Relaxed surfaces of Nb3Cr3C (Fd-3m)

Miller indices refer to the conventional cell with roughly a = 11.6 Å. A slab's termination, or an adsorbate's site, needn't be the most stable one. Unless it was free, the lattice is the bulk crystal's, which may come from another functional.

A (111) slab with N added as an adsorbate (8 C, 24 Cr, 1 N and 24 Nb atoms), relaxed in RPBE with the first 38 atoms held:
57
Lattice="8.2002 0 0 -4.1001 7.1016 0 0 0 26.6347" pbc="T T F"
Nb -0.526 2.064 6.364
Nb 4.626 2.064 6.364
Nb 2.05 6.525 6.364
C -2.05 3.611 6.452
C -4.048 7.071 6.452
C -0.052 7.071 6.452
Cr 2.05 3.551 6.767
Nb 2.05 0.577 7.077
Nb -0.525 5.038 7.077
Nb 4.625 5.038 7.077
Cr 0.755 2.803 8.524
Cr 3.345 2.803 8.524
Cr 2.05 5.046 8.524
Nb 4.559 0.265 8.754
Nb 7.741 0.265 8.754
Nb 6.15 3.021 8.754
Cr -2.05 5.918 9.195
Cr 2.05 1.184 9.936
C 6.15 1.184 9.936
Cr 0 4.734 9.936
Cr 4.1 4.734 9.936
Cr 2.05 3.551 10.678
Nb -0.476 2.092 11.162
Nb 4.576 2.092 11.162
Nb 2.05 6.467 11.162
Cr -2.05 4.43 11.299
Cr -3.339 6.662 11.299
Cr -0.761 6.662 11.299
Nb 2.05 1.733 12.835
Nb 0.476 4.46 12.835
Nb 3.624 4.46 12.835
C 0 2.367 13.284
C 4.1 2.367 13.284
Cr -2.05 5.918 13.284
C 2.05 5.918 13.284
Nb 4.576 0.275 13.732
Nb 7.724 0.275 13.732
Nb 6.15 3.001 13.732
Cr 2.05 0.296 15.228
Cr -0.784 5.171 15.262
Cr 4.884 5.171 15.262
Nb 0.496 2.653 15.396
Nb 3.604 2.653 15.396
Nb 2.05 5.362 15.398
Cr 6.15 1.189 15.835
Cr -4.074 7.066 16.636
Cr -0.026 7.066 16.636
C 2.05 3.533 16.717
Cr 6.15 3.475 16.684
Cr -2.05 5.818 17.354
Nb 2.05 1.591 17.731
Cr -0.686 1.93 17.797
Cr 4.786 1.93 17.797
Nb 0.53 4.533 17.858
Nb 3.571 4.533 17.858
Cr 2.05 6.924 17.953
N 2.05 5.37 18.923

A (111) slab with N added as an adsorbate (8 C, 24 Cr, 1 N and 24 Nb atoms), relaxed in RPBE with the first 38 atoms held:
57
Lattice="8.2002 0 0 -4.1001 7.1016 0 0 0 26.6347" pbc="T T F"
Nb -0.526 2.064 6.364
Nb 4.626 2.064 6.364
Nb 2.05 6.525 6.364
C -2.05 3.611 6.452
C -4.048 7.071 6.452
C -0.052 7.071 6.452
Cr 2.05 3.551 6.767
Nb 2.05 0.577 7.077
Nb -0.525 5.038 7.077
Nb 4.625 5.038 7.077
Cr 0.755 2.803 8.524
Cr 3.345 2.803 8.524
Cr 2.05 5.046 8.524
Nb 4.559 0.265 8.754
Nb 7.741 0.265 8.754
Nb 6.15 3.021 8.754
Cr -2.05 5.918 9.195
Cr 2.05 1.184 9.936
C 6.15 1.184 9.936
Cr 0 4.734 9.936
Cr 4.1 4.734 9.936
Cr 2.05 3.551 10.678
Nb -0.476 2.092 11.162
Nb 4.576 2.092 11.162
Nb 2.05 6.467 11.162
Cr -2.05 4.43 11.299
Cr -3.339 6.662 11.299
Cr -0.761 6.662 11.299
Nb 2.05 1.733 12.835
Nb 0.476 4.46 12.835
Nb 3.624 4.46 12.835
C 0 2.367 13.284
C 4.1 2.367 13.284
Cr -2.05 5.918 13.284
C 2.05 5.918 13.284
Nb 4.576 0.275 13.732
Nb 7.724 0.275 13.732
Nb 6.15 3.001 13.732
Cr 2.05 0.29 15.24
Cr -0.774 5.181 15.24
Cr 4.874 5.181 15.24
Nb 0.493 2.652 15.402
Nb 3.607 2.652 15.402
Nb 2.05 5.349 15.402
Cr 6.15 1.184 15.86
Cr 4.107 0.004 16.651
Cr 8.194 0.004 16.651
Cr 6.15 3.543 16.651
C 2.05 3.551 16.741
Cr -2.05 5.918 17.337
Nb 2.05 1.656 17.761
Nb 0.409 4.498 17.761
Nb 3.691 4.498 17.761
Cr -0.739 1.94 17.915
Cr 4.839 1.94 17.915
Cr 2.05 6.772 17.915
N 6.15 1.184 18.968

A (111) slab (8 C, 24 Cr and 24 Nb atoms), relaxed in RPBE with the first 38 atoms held:
56
Lattice="8.2002 0 0 -4.1001 7.1016 0 0 0 26.6347" pbc="T T F"
Nb -0.526 2.064 6.364
Nb 4.626 2.064 6.364
Nb 2.05 6.525 6.364
C -2.05 3.611 6.452
C -4.048 7.071 6.452
C -0.052 7.071 6.452
Cr 2.05 3.551 6.767
Nb 2.05 0.577 7.077
Nb -0.525 5.038 7.077
Nb 4.625 5.038 7.077
Cr 0.755 2.803 8.524
Cr 3.345 2.803 8.524
Cr 2.05 5.046 8.524
Nb 4.559 0.265 8.754
Nb 7.741 0.265 8.754
Nb 6.15 3.021 8.754
Cr -2.05 5.918 9.195
Cr 2.05 1.184 9.936
C 6.15 1.184 9.936
Cr 0 4.734 9.936
Cr 4.1 4.734 9.936
Cr 2.05 3.551 10.678
Nb -0.476 2.092 11.162
Nb 4.576 2.092 11.162
Nb 2.05 6.467 11.162
Cr -2.05 4.43 11.299
Cr -3.339 6.662 11.299
Cr -0.761 6.662 11.299
Nb 2.05 1.733 12.835
Nb 0.476 4.46 12.835
Nb 3.624 4.46 12.835
C 0 2.367 13.284
C 4.1 2.367 13.284
Cr -2.05 5.918 13.284
C 2.05 5.918 13.284
Nb 4.576 0.275 13.732
Nb 7.724 0.275 13.732
Nb 6.15 3.001 13.732
Cr 2.05 0.286 15.255
Cr -0.78 5.184 15.252
Cr 4.88 5.184 15.252
Nb 0.5 2.654 15.397
Nb 3.6 2.654 15.397
Nb 2.05 5.344 15.398
Cr 6.15 1.184 15.831
Cr -0.003 0.005 16.662
Cr 4.103 0.005 16.662
Cr 6.15 3.54 16.665
C 2.05 3.555 16.763
Cr -2.05 5.923 17.378
Nb 2.05 1.653 17.776
Cr -0.727 1.955 17.814
Cr 4.827 1.955 17.814
Nb 0.398 4.508 17.77
Nb 3.702 4.508 17.77
Cr 2.05 6.78 17.811
